Relaxed surfaces of KPtIn3 (Pnma)

Miller indices refer to the conventional cell with roughly a = 9.0 Å, b = 4.6 Å, c = 12.7 Å. A slab's termination, or an adsorbate's site, needn't be the most stable one. Unless it was free, the lattice is the bulk crystal's, which may come from another functional.

A (101) slab with OH added as an adsorbate (1 H, 24 In, 8 K, 1 O and 8 Pt atoms), relaxed in RPBE with the first 20 atoms held:
42
Lattice="9.4666 0 0 0 15.798 0 0 0 21.8232" pbc="T T F"
In 1.183 7.525 6.603
In 5.917 7.525 6.603
In 1.183 15.097 6.61
In 5.917 15.097 6.61
K 1.183 11.375 6.893
K 5.917 11.375 6.893
K 1.183 3.414 7
K 5.917 3.414 7
Pt 3.55 14.08 7.974
Pt 8.283 14.08 7.974
In 3.55 0.922 8.475
In 8.283 0.922 8.475
In 3.55 5.679 8.629
In 8.283 5.679 8.629
In 3.55 8.838 8.668
In 8.283 8.838 8.668
Pt 1.183 7.195 9.315
Pt 5.917 7.195 9.315
In 1.183 14.232 9.538
In 5.917 14.232 9.538
In 3.549 11.876 9.575
In 8.285 11.876 9.575
Pt 3.5 3.217 9.914
Pt 8.333 3.217 9.914
In 5.917 1.466 10.381
In 1.183 1.536 10.62
In 1.183 4.696 10.589
In 5.917 4.73 10.629
In 5.917 9.34 10.933
In 1.183 9.388 10.87
Pt 5.917 12.032 11.198
Pt 1.183 12.067 11.224
K 3.555 14.753 12.378
K 8.278 14.753 12.378
K 3.422 6.852 12.502
K 8.412 6.852 12.502
In 3.55 11.058 12.546
In 8.283 11.058 12.546
In 4.066 2.782 12.609
In 7.767 2.782 12.609
O 1.183 5.435 12.745
H 1.183 4.64 13.305

A (101) slab (24 In, 8 K and 8 Pt atoms), relaxed in RPBE with the first 20 atoms held:
40
Lattice="9.4666 0 0 0 15.798 0 0 0 21.8232" pbc="T T F"
In 1.183 7.525 6.603
In 5.917 7.525 6.603
In 1.183 15.097 6.61
In 5.917 15.097 6.61
K 1.183 11.375 6.893
K 5.917 11.375 6.893
K 1.183 3.414 7
K 5.917 3.414 7
Pt 3.55 14.08 7.974
Pt 8.283 14.08 7.974
In 3.55 0.922 8.475
In 8.283 0.922 8.475
In 3.55 5.679 8.629
In 8.283 5.679 8.629
In 3.55 8.838 8.668
In 8.283 8.838 8.668
Pt 1.183 7.195 9.315
Pt 5.917 7.195 9.315
In 1.183 14.232 9.538
In 5.917 14.232 9.538
In 3.551 11.879 9.58
In 8.282 11.879 9.58
Pt 3.514 3.218 9.846
Pt 8.319 3.218 9.846
In 5.917 1.474 10.495
In 1.183 1.534 10.625
In 1.183 4.691 10.567
In 5.917 4.701 10.599
In 1.183 9.385 10.896
In 5.917 9.391 10.874
Pt 1.183 12.064 11.219
Pt 5.917 12.062 11.22
K 3.561 6.913 12.345
K 8.273 6.913 12.345
K 3.553 14.766 12.381
K 8.28 14.766 12.381
In 3.551 11.049 12.549
In 8.283 11.049 12.549
In 3.881 2.892 12.589
In 7.953 2.892 12.589

A (101) slab with CO added as an adsorbate (1 C, 24 In, 8 K, 1 O and 8 Pt atoms), relaxed in RPBE with the first 20 atoms held:
42
Lattice="9.4666 0 0 0 15.798 0 0 0 21.8232" pbc="T T F"
In 1.183 7.525 6.603
In 5.917 7.525 6.603
In 1.183 15.097 6.61
In 5.917 15.097 6.61
K 1.183 11.375 6.893
K 5.917 11.375 6.893
K 1.183 3.414 7
K 5.917 3.414 7
Pt 3.55 14.08 7.974
Pt 8.283 14.08 7.974
In 3.55 0.922 8.475
In 8.283 0.922 8.475
In 3.55 5.679 8.629
In 8.283 5.679 8.629
In 3.55 8.838 8.668
In 8.283 8.838 8.668
Pt 1.183 7.195 9.315
Pt 5.917 7.195 9.315
In 1.183 14.232 9.538
In 5.917 14.232 9.538
In 3.479 11.9 9.664
In 8.353 11.902 9.665
Pt 3.57 3.224 9.822
Pt 8.263 3.224 9.823
In 1.183 1.466 10.522
In 5.916 1.568 10.615
In 1.184 4.7 10.585
In 5.916 4.699 10.574
In 5.914 9.431 10.749
In 1.184 9.514 10.776
Pt 5.917 12.083 11.199
Pt 1.183 12.189 11.498
K 3.524 6.958 12.333
K 8.308 6.954 12.332
K 3.649 14.825 12.444
K 8.182 14.83 12.444
In 3.274 2.922 12.567
In 8.562 2.924 12.568
In 8.077 10.845 12.658
In 3.758 10.857 12.664
C 1.176 13.037 13.167
O 1.168 13.678 14.168
